Relaxed structures from a DFT study of these cases:
- bis(ethylcyclopentadienyl)ruthenium adsorbed on a full inhibitor layer of (dimethylamino)trimethylsilane (bound by SiMe3(NMe2) + H* → SiC3H9* + C2H7N; 3.4 per nm²) on amorphous InGaZnO4 with 6.9 OH per nm²
- the reaction O-H* + Ru(EtCp)2 → O-Ru(EtCp)* + EtCpH (Ru(EtCp)2 = bis(ethylcyclopentadienyl)ruthenium) at a full inhibitor layer of (dimethylamino)trimethylsilane (bound by SiMe3(NMe2) + H* → SiC3H9* + C2H7N; 3.4 per nm²) on amorphous InGaZnO4 with 6.9 OH per nm²
- the reaction O-[C3H9Si]* + Ru(EtCp)2 → O-Ru(EtCp)* + [C3H9Si]EtCp (Ru(EtCp)2 = bis(ethylcyclopentadienyl)ruthenium) at a full inhibitor layer of (dimethylamino)trimethylsilane (bound by SiMe3(NMe2) + H* → SiC3H9* + C2H7N; 3.4 per nm²) on amorphous InGaZnO4 with 6.9 OH per nm²
- bis(ethylcyclopentadienyl)ruthenium adsorbed on a full inhibitor layer of (dimethylamino)trimethylsilane (bound by SiMe3(NMe2) + H* → SiC3H9* + C2H7N; 3.4 per nm²), less one molecule per cell, on amorphous InGaZnO4 with 6.9 OH per nm²
- the reaction O-H* + Ru(EtCp)2 → O-Ru(EtCp)* + EtCpH (Ru(EtCp)2 = bis(ethylcyclopentadienyl)ruthenium) at a full inhibitor layer of (dimethylamino)trimethylsilane (bound by SiMe3(NMe2) + H* → SiC3H9* + C2H7N; 3.4 per nm²), less one molecule per cell, on amorphous InGaZnO4 with 6.9 OH per nm²
- the reaction O-[C3H9Si]* + Ru(EtCp)2 → O-Ru(EtCp)* + [C3H9Si]EtCp (Ru(EtCp)2 = bis(ethylcyclopentadienyl)ruthenium) at a full inhibitor layer of (dimethylamino)trimethylsilane (bound by SiMe3(NMe2) + H* → SiC3H9* + C2H7N; 3.4 per nm²), less one molecule per cell, on amorphous InGaZnO4 with 6.9 OH per nm²

They can include metastable forms and reference structures, such as a clean host or a free molecule. Learned potentials proposed many of the starting structures, and made any amorphous part.

A slab (C23Ga12H56In12O55RuSi3Zn12), relaxed in r2SCAN+rVV10 with the first 49 atoms held:
174
Lattice="10.829 0 0 0.3179 10.7511 0 0 0 32.5" pbc="T T F"
H 6.159 1.301 6.038
H 9.985 6.903 6
O 6.706 1.677 6.732
H 1.831 8.44 6.737
O 10.09 6.826 6.95
O 8.868 9.608 7.05
H 6.772 5.285 7.134
O 2.513 8.651 7.381
H 3.297 10.146 7.561
Zn 3.717 7.121 7.902
Zn 6.086 3.032 8.03
O 6.423 4.947 7.963
O 2.601 5.678 8.016
In 7.698 0.346 8.124
Zn 0.766 6.134 8.088
Ga 9.493 8.29 8.071
O 3.888 10.652 8.162
O 5.386 7.717 8.442
O 4.489 2.702 9.114
O 0.259 7.92 9.051
O 1.716 3.176 9.243
Zn 1.709 9.127 9.236
Ga 4.83 9.322 9.173
O 7.258 2.042 9.269
In 2.622 1.39 9.402
H 9.552 5.044 9.396
O 10.501 5.272 9.447
O 6.345 10.305 9.376
O 8.415 7.617 9.45
In 3.377 4.463 9.578
In 6.727 6.307 9.645
O 9.246 10.389 9.787
O 0.994 0.127 9.881
O 3.435 8.629 10.243
In 5.629 1.426 10.6
O 8.09 4.944 10.619
O 4.987 5.459 10.582
Ga 10.218 0.599 10.681
O 9.913 2.411 10.734
Zn 8.079 2.971 10.749
In 10.23 7.105 10.838
In 7.68 9.351 10.783
In 0.573 3.853 10.89
O 3.678 0.929 11.12
O 2.184 5.177 11.183
Zn 4.381 7.154 11.381
O 6.287 7.765 11.385
O 6.467 2.804 11.964
Zn 2.419 8.977 11.968
O 0.558 8.512 11.878
O 6.591 0.078 11.967
O 1.539 2.364 12.124
O 10.4 5.54 12.211
Zn 5.672 4.571 12.289
Ga 8.68 4.976 12.435
O 9.96 0.351 12.523
O 8.76 8.312 12.47
Ga 2.893 1.188 12.863
O 3.304 7.322 12.905
Ga 7.099 7.531 13.064
Ga 10.275 9.345 13.085
O 8.915 3.311 13.219
O 7.185 5.708 13.218
In 2.307 5.435 13.28
O 3.045 10.11 13.322
In 10.756 2.182 13.459
In 6.564 1.257 13.598
O 4.257 4.595 13.653
O 4.464 1.637 13.858
O 6.009 8.431 14.196
Zn 4.094 8.617 14.175
O 1.631 1.345 14.464
O 0.934 4.063 14.533
Ga 4.732 3.219 14.744
O 1.356 6.573 14.847
O 10.793 9.611 14.83
O 7.457 0.01 15.037
O 6.609 2.945 15.005
Ga 8.414 3.379 15.025
Zn 1.893 10.305 15.192
H 1.876 7.273 15.299
O 9.734 2.118 15.467
O 9.094 4.965 15.615
Ga 6.921 9.227 15.603
Zn 9.233 0.304 15.744
O 2.877 8.696 15.741
Ga 0.219 5.358 15.77
O 8.268 7.996 15.825
In 1.515 2.59 16.101
H 5.019 5.788 16.067
O 3.639 3.13 16.26
Zn 10.258 8.461 16.289
H 3.458 8.871 16.497
Ga 8.525 6.386 16.686
O 5.519 9.453 16.738
H 3.764 3.887 16.845
O 1.469 0.712 17.042
O 10.36 6.703 16.961
C 4.749 6.062 17.095
H 4.818 7.154 17.142
O 0.985 4.308 17.22
H 5.533 10.28 17.229
H 3.693 5.816 17.251
H 6.444 3.148 17.356
O 10.04 10.087 17.385
H 0.653 0.451 17.494
H 7.509 1.124 17.942
O 7.417 6.055 18.033
C 6.136 3.534 18.331
Si 5.966 5.39 18.361
H 5.236 2.987 18.624
H 1.256 7.033 18.626
H 7.007 10.437 18.576
C 7.49 0.403 18.765
H 9.498 3.601 18.949
Si 0.942 4.587 18.873
Si 9.436 10.266 18.915
H 2.958 0.275 19.017
H 6.914 3.272 19.054
H 4.473 8.625 19.082
H 3.091 3.42 19.276
H 9.442 5.313 19.347
C 1.631 6.265 19.304
H 2.722 6.291 19.297
H 8.39 8.033 19.256
H 1.76 2.268 19.391
H 10.408 1.551 19.478
C 10.022 4.399 19.485
C 2.061 3.292 19.622
H 10.114 7.982 19.626
H 7.215 0.95 19.667
C 9.213 8.595 19.71
C 4.686 9.449 19.744
C 4.054 10.728 19.708
C 10.317 0.55 19.904
H 0.489 0.113 19.955
C 5.46 5.834 20.103
H 5.127 6.863 20.236
H 1.308 6.527 20.316
H 4.648 5.181 20.44
H 10.007 4.147 20.549
C 4.327 0.784 20.729
H 2.073 3.39 20.712
H 6.308 5.666 20.773
H 8.985 8.707 20.775
C 5.67 9.473 20.78
H 9.956 0.671 20.93
H 4.057 1.802 20.959
H 6.341 8.667 21.038
H 1.003 8.812 21.168
C 5.332 0.012 21.398
Ru 3.711 9.793 21.663
H 7.239 0.71 22.012
C 1.706 8.989 21.968
H 2.824 7.054 22.09
C 6.269 0.473 22.471
C 2.669 8.055 22.461
H 0.945 0.346 22.583
H 5.683 2.56 22.598
C 1.842 10.197 22.717
H 5.743 7.299 22.836
C 5.777 1.687 23.247
H 6.777 10.39 23.153
H 4.592 6.108 23.43
C 3.405 8.677 23.522
H 4.797 1.491 23.687
C 5.24 6.934 23.731
C 2.885 10.002 23.672
H 6.47 1.945 24.048
H 5.991 6.533 24.413
C 4.447 8.051 24.396
H 3.224 10.724 24.4
H 5.126 8.836 24.743
H 3.954 7.66 25.295

A slab (C23Ga12H56In12O55RuSi3Zn12), relaxed in r2SCAN+rVV10 with the first 49 atoms held:
174
Lattice="10.829 0 0 0.3179 10.7511 0 0 0 32.5" pbc="T T F"
H 6.159 1.301 6.038
H 9.985 6.903 6
O 6.706 1.677 6.732
H 1.831 8.44 6.737
O 10.09 6.826 6.95
O 8.868 9.608 7.05
H 6.772 5.285 7.134
O 2.513 8.651 7.381
H 3.297 10.146 7.561
Zn 3.717 7.121 7.902
Zn 6.086 3.032 8.03
O 6.423 4.947 7.963
O 2.601 5.678 8.016
In 7.698 0.346 8.124
Zn 0.766 6.134 8.088
Ga 9.493 8.29 8.071
O 3.888 10.652 8.162
O 5.386 7.717 8.442
O 4.489 2.702 9.114
O 0.259 7.92 9.051
O 1.716 3.176 9.243
Zn 1.709 9.127 9.236
Ga 4.83 9.322 9.173
O 7.258 2.042 9.269
In 2.622 1.39 9.402
H 9.552 5.044 9.396
O 10.501 5.272 9.447
O 6.345 10.305 9.376
O 8.415 7.617 9.45
In 3.377 4.463 9.578
In 6.727 6.307 9.645
O 9.246 10.389 9.787
O 0.994 0.127 9.881
O 3.435 8.629 10.243
In 5.629 1.426 10.6
O 8.09 4.944 10.619
O 4.987 5.459 10.582
Ga 10.218 0.599 10.681
O 9.913 2.411 10.734
Zn 8.079 2.971 10.749
In 10.23 7.105 10.838
In 7.68 9.351 10.783
In 0.573 3.853 10.89
O 3.678 0.929 11.12
O 2.184 5.177 11.183
Zn 4.381 7.154 11.381
O 6.287 7.765 11.385
O 6.467 2.804 11.964
Zn 2.419 8.977 11.968
O 0.556 8.512 11.886
O 6.592 0.078 11.968
O 1.539 2.359 12.115
O 10.398 5.541 12.211
Zn 5.673 4.572 12.286
Ga 8.679 4.978 12.435
O 9.959 0.35 12.523
O 8.757 8.314 12.475
Ga 2.894 1.186 12.864
O 3.309 7.322 12.907
Ga 7.096 7.532 13.064
Ga 10.272 9.347 13.093
O 8.912 3.31 13.216
O 7.183 5.709 13.218
In 2.313 5.432 13.277
O 3.047 10.106 13.325
In 10.756 2.182 13.452
In 6.57 1.262 13.596
O 4.259 4.589 13.648
O 4.469 1.629 13.865
O 6.011 8.434 14.201
Zn 4.095 8.617 14.18
O 1.632 1.343 14.453
O 0.935 4.062 14.517
Ga 4.734 3.217 14.743
O 1.369 6.566 14.842
O 10.776 9.62 14.842
O 7.454 0.02 15.043
O 6.611 2.949 15.012
Ga 8.417 3.386 15.022
Zn 1.878 10.3 15.191
H 1.876 7.278 15.292
O 9.738 2.127 15.465
O 9.099 4.978 15.596
Ga 6.924 9.233 15.605
O 2.871 8.687 15.739
Zn 9.223 0.324 15.774
Ga 0.223 5.359 15.753
H 5.288 5.767 15.931
O 8.255 7.996 15.85
In 1.506 2.583 16.092
O 3.637 3.118 16.257
Zn 10.243 8.482 16.312
H 3.416 8.851 16.521
Ga 8.55 6.385 16.694
O 5.545 9.521 16.768
H 3.768 3.863 16.855
C 4.922 6.05 16.926
O 10.382 6.713 16.948
O 1.468 0.692 17.002
H 3.855 5.805 16.974
H 4.975 7.144 16.977
H 5.484 10.455 16.999
O 0.951 4.287 17.202
H 6.568 3.134 17.431
O 9.974 10.093 17.414
H 0.714 0.445 17.553
O 7.503 6.024 18.081
Si 6.015 5.404 18.315
H 7.246 0.979 18.406
C 6.15 3.538 18.357
H 5.203 3.02 18.529
H 7.051 10.045 18.593
H 1.248 7.032 18.651
Si 1.013 4.588 18.85
H 2.839 6.289 18.882
C 7.384 0.072 19.002
Si 9.468 10.241 18.983
H 9.531 3.718 19.145
H 4.685 9.778 19.071
H 10.325 1.654 19.239
H 1.886 2.251 19.215
H 6.822 3.269 19.179
C 1.79 6.247 19.179
H 3.171 3.451 19.285
H 9.592 5.451 19.417
H 8.887 7.864 19.441
C 2.126 3.263 19.549
C 10.132 4.518 19.581
H 10.601 8.172 19.744
C 10.269 0.73 19.819
C 9.598 8.593 19.841
H 0.458 0.348 19.938
H 7.03 0.28 20.015
C 5.397 5.97 19.977
H 5.187 7.043 20.013
C 4.173 10.141 19.952
H 4.805 1.385 20.326
H 4.491 5.439 20.278
H 1.747 6.454 20.253
H 2.755 8.475 20.408
C 4.089 0.632 20.62
H 2.075 3.254 20.641
H 10.184 4.343 20.66
H 6.165 5.756 20.726
C 3.147 9.448 20.665
H 9.898 1 20.812
H 9.392 8.705 20.911
H 7.085 8.03 21.262
C 3.204 0.7 21.742
C 2.738 10.25 21.782
H 1 8.012 22.012
Ru 4.849 9.762 21.997
C 6.613 8.486 22.119
H 7.676 10.448 22.29
H 0.728 10.438 22.437
H 3.134 1.514 22.45
H 5.095 6.959 22.741
C 6.926 9.769 22.666
C 1.651 9.94 22.764
C 5.56 7.92 22.904
C 1.379 8.451 22.937
H 5.677 1.954 23.138
H 2.295 7.923 23.21
H 7.309 1.635 23.725
H 0.631 8.278 23.712
H 1.913 10.389 23.727
C 6.066 10.012 23.787
C 5.226 8.859 23.93
C 6.265 1.73 24.03
C 5.765 0.453 24.694
H 6.199 2.577 24.714
H 4.464 8.733 24.686
H 4.756 0.606 25.086
H 6.397 0.225 25.562

A slab (C23Ga12H56In12O55RuSi3Zn12), relaxed in r2SCAN+rVV10 with the first 49 atoms held:
174
Lattice="10.829 0 0 0.3179 10.7511 0 0 0 32.5" pbc="T T F"
H 6.159 1.301 6.038
H 9.985 6.903 6
O 6.706 1.677 6.732
H 1.831 8.44 6.737
O 10.09 6.826 6.95
O 8.868 9.608 7.05
H 6.772 5.285 7.134
O 2.513 8.651 7.381
H 3.297 10.146 7.561
Zn 3.717 7.121 7.902
Zn 6.086 3.032 8.03
O 6.423 4.947 7.963
O 2.601 5.678 8.016
In 7.698 0.346 8.124
Zn 0.766 6.134 8.088
Ga 9.493 8.29 8.071
O 3.888 10.652 8.162
O 5.386 7.717 8.442
O 4.489 2.702 9.114
O 0.259 7.92 9.051
O 1.716 3.176 9.243
Zn 1.709 9.127 9.236
Ga 4.83 9.322 9.173
O 7.258 2.042 9.269
In 2.622 1.39 9.402
H 9.552 5.044 9.396
O 10.501 5.272 9.447
O 6.345 10.305 9.376
O 8.415 7.617 9.45
In 3.377 4.463 9.578
In 6.727 6.307 9.645
O 9.246 10.389 9.787
O 0.994 0.127 9.881
O 3.435 8.629 10.243
In 5.629 1.426 10.6
O 8.09 4.944 10.619
O 4.987 5.459 10.582
Ga 10.218 0.599 10.681
O 9.913 2.411 10.734
Zn 8.079 2.971 10.749
In 10.23 7.105 10.838
In 7.68 9.351 10.783
In 0.573 3.853 10.89
O 3.678 0.929 11.12
O 2.184 5.177 11.183
Zn 4.381 7.154 11.381
O 6.287 7.765 11.385
O 6.467 2.804 11.964
Zn 2.419 8.977 11.968
O 0.558 8.513 11.876
O 6.59 0.078 11.968
O 1.538 2.362 12.12
O 10.4 5.539 12.211
Zn 5.673 4.572 12.289
Ga 8.68 4.975 12.436
O 9.959 0.351 12.522
O 8.76 8.312 12.468
Ga 2.894 1.189 12.863
O 3.304 7.321 12.905
Ga 7.099 7.532 13.065
Ga 10.274 9.345 13.083
O 8.914 3.31 13.22
O 7.185 5.708 13.218
In 2.306 5.434 13.28
O 3.048 10.109 13.321
In 10.755 2.181 13.457
In 6.564 1.258 13.598
O 4.26 4.6 13.656
O 4.465 1.637 13.862
O 6.007 8.432 14.197
Zn 4.094 8.615 14.175
O 1.63 1.342 14.459
O 0.936 4.063 14.53
Ga 4.735 3.222 14.744
O 1.354 6.571 14.847
O 10.794 9.609 14.826
O 7.457 0.01 15.037
O 6.61 2.946 15.009
Ga 8.416 3.376 15.027
Zn 1.892 10.303 15.188
H 1.874 7.273 15.297
O 9.736 2.115 15.465
O 9.096 4.963 15.611
Ga 6.924 9.226 15.602
Zn 9.233 0.303 15.749
O 2.873 8.691 15.736
Ga 0.22 5.354 15.77
O 8.268 7.99 15.81
In 1.523 2.588 16.095
H 4.969 5.821 16.108
O 3.645 3.133 16.261
Zn 10.261 8.455 16.281
H 3.435 8.854 16.507
Ga 8.523 6.384 16.679
O 5.539 9.465 16.761
H 3.768 3.886 16.852
O 1.501 0.707 17.033
O 10.358 6.7 16.959
C 4.716 6.091 17.142
H 5.513 10.347 17.146
O 0.987 4.3 17.217
H 4.773 7.184 17.191
H 3.667 5.83 17.32
H 6.388 3.166 17.396
O 10.044 10.076 17.378
H 0.702 0.447 17.512
O 7.411 6.062 18.022
H 7.656 1.286 18.058
C 6.095 3.564 18.371
Si 5.957 5.424 18.385
H 7.086 10.546 18.408
H 5.19 3.034 18.678
H 1.166 6.986 18.695
C 7.554 0.461 18.77
H 9.481 3.502 18.873
Si 0.907 4.533 18.875
Si 9.468 10.276 18.917
H 6.876 3.293 19.087
H 3.199 0.411 19.154
H 4.851 8.836 19.175
H 1.836 2.23 19.258
H 9.382 5.205 19.303
H 8.342 8.092 19.297
H 10.504 1.526 19.415
H 3.085 3.47 19.385
C 9.975 4.298 19.438
C 1.55 6.212 19.361
H 2.64 6.266 19.37
C 2.039 3.243 19.612
H 10.075 7.961 19.591
H 7.2 0.881 19.713
C 9.207 8.613 19.718
H 0.562 0.078 19.9
C 3.932 0.114 19.892
C 10.399 0.537 19.866
C 4.948 9.619 19.913
C 5.492 5.908 20.127
H 5.226 6.959 20.252
H 1.203 6.439 20.374
H 9.934 4.025 20.496
H 4.642 5.311 20.474
H 1.941 3.227 20.702
H 6.331 5.692 20.795
H 9.035 8.726 20.793
H 10.071 0.695 20.896
C 4.378 0.881 21.015
H 1.161 8.758 20.977
C 5.824 9.62 21.041
H 4.034 1.868 21.289
H 6.5 8.824 21.32
C 5.35 0.112 21.738
Ru 3.78 9.797 21.744
C 1.789 8.913 21.84
H 7.368 2.014 21.937
H 2.965 7.01 21.949
H 8.088 0.408 22.064
C 2.744 7.984 22.36
H 0.915 0.224 22.52
C 7.478 1.145 22.59
C 1.826 10.084 22.658
C 6.115 0.548 22.947
H 5.842 7.349 22.97
H 4.692 6.074 23.351
H 5.522 1.279 23.504
H 8.02 1.457 23.485
C 3.374 8.571 23.508
H 6.576 10.441 23.61
C 2.8 9.871 23.682
C 5.267 6.897 23.779
C 4.359 7.929 24.434
H 5.962 6.474 24.506
H 3.068 10.572 24.459
H 4.962 8.714 24.901
H 3.802 7.452 25.251

A slab (C9Ga12H38In12O55Si3Zn12), relaxed in r2SCAN+rVV10 with the first 49 atoms held:
141
Lattice="10.829 0 0 0.3179 10.7511 0 0 0 30" pbc="T T F"
H 6.159 1.301 6.038
H 9.985 6.903 6
O 6.706 1.677 6.732
H 1.831 8.44 6.737
O 10.09 6.826 6.95
O 8.868 9.608 7.05
H 6.772 5.285 7.134
O 2.513 8.651 7.381
H 3.297 10.146 7.561
Zn 3.717 7.121 7.902
Zn 6.086 3.032 8.03
O 6.423 4.947 7.963
O 2.601 5.678 8.016
In 7.698 0.346 8.124
Zn 0.766 6.134 8.088
Ga 9.493 8.29 8.071
O 3.888 10.652 8.162
O 5.386 7.717 8.442
O 4.489 2.702 9.114
O 0.259 7.92 9.051
O 1.716 3.176 9.243
Zn 1.709 9.127 9.236
Ga 4.83 9.322 9.173
O 7.258 2.042 9.269
In 2.622 1.39 9.402
H 9.552 5.044 9.396
O 10.501 5.272 9.447
O 6.345 10.305 9.376
O 8.415 7.617 9.45
In 3.377 4.463 9.578
In 6.727 6.307 9.645
O 9.246 10.389 9.787
O 0.994 0.127 9.881
O 3.435 8.629 10.243
In 5.629 1.426 10.6
O 8.09 4.944 10.619
O 4.987 5.459 10.582
Ga 10.218 0.599 10.681
O 9.913 2.411 10.734
Zn 8.079 2.971 10.749
In 10.23 7.105 10.838
In 7.68 9.351 10.783
In 0.573 3.853 10.89
O 3.678 0.929 11.12
O 2.184 5.177 11.183
Zn 4.381 7.154 11.381
O 6.287 7.765 11.385
O 6.467 2.804 11.964
Zn 2.419 8.977 11.968
O 0.557 8.51 11.885
O 6.591 0.079 11.966
O 1.539 2.358 12.113
O 10.396 5.538 12.211
Zn 5.674 4.573 12.286
Ga 8.677 4.977 12.439
O 9.96 0.349 12.523
O 8.758 8.317 12.469
Ga 2.895 1.188 12.862
O 3.307 7.319 12.906
Ga 7.097 7.542 13.074
Ga 10.27 9.345 13.088
O 8.905 3.298 13.206
O 7.18 5.716 13.217
In 2.314 5.43 13.279
O 3.043 10.109 13.322
In 10.754 2.183 13.446
In 6.567 1.267 13.592
O 4.26 4.584 13.648
O 4.467 1.628 13.867
O 6.003 8.461 14.198
Zn 4.091 8.618 14.169
O 1.631 1.344 14.452
O 0.951 4.065 14.52
Ga 4.732 3.216 14.749
O 10.785 9.62 14.835
O 1.373 6.572 14.85
O 7.453 0.027 15.036
O 6.608 2.949 15.024
Ga 8.414 3.375 15.016
Zn 1.878 10.305 15.185
H 1.885 7.278 15.3
O 9.742 2.125 15.461
O 9.124 4.973 15.529
Ga 6.942 9.232 15.602
O 8.276 7.974 15.728
O 2.889 8.712 15.741
Zn 9.227 0.321 15.755
Ga 0.23 5.355 15.757
H 5.055 5.745 15.89
In 1.5 2.583 16.089
O 3.63 3.103 16.257
Zn 10.246 8.46 16.28
H 3.419 8.857 16.536
Ga 8.526 6.374 16.598
H 3.79 3.808 16.896
C 4.76 6.104 16.883
O 10.35 6.699 16.938
H 4.857 7.194 16.86
O 5.682 9.452 16.896
O 1.439 0.695 17.011
H 3.693 5.894 17.019
H 5.567 10.38 17.12
O 0.948 4.278 17.217
O 9.94 10.067 17.389
H 0.662 0.446 17.529
H 6.215 3.145 17.597
O 7.416 5.928 17.897
Si 5.887 5.516 18.263
H 8.001 1.607 18.423
H 6.817 0.303 18.531
C 5.88 3.663 18.501
H 4.927 3.222 18.798
Si 0.852 4.462 18.881
C 7.725 0.709 18.983
H 2.453 6.347 19.022
H 0.787 6.927 18.97
H 7.898 8.23 18.981
Si 9.41 10.194 18.951
H 1.965 2.212 19.115
H 9.598 3.155 19.066
H 9.232 4.881 19.084
H 6.599 3.432 19.291
C 9.938 4.126 19.436
C 1.438 6.156 19.38
H 3.05 3.536 19.545
H 9.524 7.761 19.476
C 2.017 3.189 19.604
C 8.774 8.552 19.55
H 5.318 7.444 19.706
H 10.831 1.031 19.77
C 5.407 6.364 19.853
H 0.884 10.114 19.892
C 10.523 0.011 20.013
H 7.475 1.024 19.999
H 4.457 5.997 20.249
H 9.88 4.097 20.528
H 1.454 6.248 20.47
H 6.174 6.193 20.613
H 8.469 8.621 20.599
H 1.796 3.032 20.664
H 10.247 0.002 21.071

A slab (C9Ga12H38In12O55Si3Zn12), relaxed in r2SCAN+rVV10 with the first 49 atoms held:
141
Lattice="10.829 0 0 0.3179 10.7511 0 0 0 30" pbc="T T F"
H 6.159 1.301 6.038
H 9.985 6.903 6
O 6.706 1.677 6.732
H 1.831 8.44 6.737
O 10.09 6.826 6.95
O 8.868 9.608 7.05
H 6.772 5.285 7.134
O 2.513 8.651 7.381
H 3.297 10.146 7.561
Zn 3.717 7.121 7.902
Zn 6.086 3.032 8.03
O 6.423 4.947 7.963
O 2.601 5.678 8.016
In 7.698 0.346 8.124
Zn 0.766 6.134 8.088
Ga 9.493 8.29 8.071
O 3.888 10.652 8.162
O 5.386 7.717 8.442
O 4.489 2.702 9.114
O 0.259 7.92 9.051
O 1.716 3.176 9.243
Zn 1.709 9.127 9.236
Ga 4.83 9.322 9.173
O 7.258 2.042 9.269
In 2.622 1.39 9.402
H 9.552 5.044 9.396
O 10.501 5.272 9.447
O 6.345 10.305 9.376
O 8.415 7.617 9.45
In 3.377 4.463 9.578
In 6.727 6.307 9.645
O 9.246 10.389 9.787
O 0.994 0.127 9.881
O 3.435 8.629 10.243
In 5.629 1.426 10.6
O 8.09 4.944 10.619
O 4.987 5.459 10.582
Ga 10.218 0.599 10.681
O 9.913 2.411 10.734
Zn 8.079 2.971 10.749
In 10.23 7.105 10.838
In 7.68 9.351 10.783
In 0.573 3.853 10.89
O 3.678 0.929 11.12
O 2.184 5.177 11.183
Zn 4.381 7.154 11.381
O 6.287 7.765 11.385
O 6.467 2.804 11.964
Zn 2.419 8.977 11.968
O 0.559 8.509 11.883
O 6.593 0.08 11.967
O 1.54 2.359 12.113
O 10.396 5.538 12.211
Zn 5.673 4.573 12.285
Ga 8.676 4.977 12.44
O 9.96 0.349 12.523
O 8.758 8.316 12.468
Ga 2.896 1.189 12.862
O 3.307 7.319 12.907
Ga 7.098 7.543 13.073
Ga 10.272 9.344 13.085
O 8.902 3.297 13.205
O 7.178 5.716 13.217
In 2.314 5.429 13.279
O 3.043 10.109 13.322
In 10.755 2.185 13.445
In 6.567 1.268 13.592
O 4.257 4.58 13.644
O 4.467 1.628 13.866
O 6.004 8.466 14.196
Zn 4.092 8.617 14.169
O 1.63 1.346 14.453
O 0.953 4.064 14.522
Ga 4.729 3.215 14.749
O 10.79 9.617 14.83
O 1.373 6.571 14.852
O 7.452 0.03 15.04
O 6.606 2.949 15.027
Ga 8.413 3.376 15.016
Zn 1.883 10.308 15.185
H 1.885 7.278 15.301
O 9.743 2.126 15.459
O 9.124 4.977 15.52
Ga 6.945 9.232 15.601
Zn 9.234 0.318 15.741
O 8.281 7.975 15.722
O 2.89 8.712 15.741
Ga 0.227 5.353 15.757
H 5.111 5.726 15.83
In 1.492 2.582 16.093
O 3.624 3.095 16.254
Zn 10.256 8.458 16.278
H 3.418 8.854 16.539
Ga 8.526 6.376 16.593
C 4.787 6.104 16.807
H 4.881 7.193 16.766
H 3.812 3.762 16.924
H 3.717 5.891 16.916
O 10.348 6.698 16.939
O 5.695 9.417 16.91
O 1.445 0.694 17.017
O 0.924 4.272 17.223
H 5.593 10.332 17.189
O 9.968 10.073 17.377
H 0.659 0.434 17.515
H 6.176 3.149 17.64
O 7.419 5.904 17.886
Si 5.872 5.542 18.23
H 6.928 0.568 18.258
H 8.211 1.765 18.388
C 5.825 3.696 18.519
H 4.859 3.278 18.806
H 2.381 6.456 18.834
C 7.796 0.866 18.852
Si 0.854 4.5 18.884
H 7.708 8.414 18.854
Si 9.373 10.243 18.911
H 9.211 4.83 19.04
H 2.025 2.278 19.107
H 0.706 6.96 19.059
H 9.667 3.145 19.317
H 6.521 3.475 19.333
C 1.443 6.207 19.337
H 9.264 7.809 19.426
C 9.959 4.182 19.5
C 8.577 8.658 19.471
C 2.021 3.239 19.63
H 3.046 3.615 19.648
H 5.296 7.522 19.592
H 0.097 0.903 19.765
H 7.434 1.148 19.843
C 5.366 6.447 19.779
H 0.742 9.941 20.026
C 10.786 10.702 20.045
H 4.399 6.107 20.158
H 1.624 6.269 20.415
H 8.227 8.742 20.504
H 9.916 4.343 20.582
H 6.108 6.291 20.566
H 1.74 3.038 20.668
H 10.124 0.047 21.078
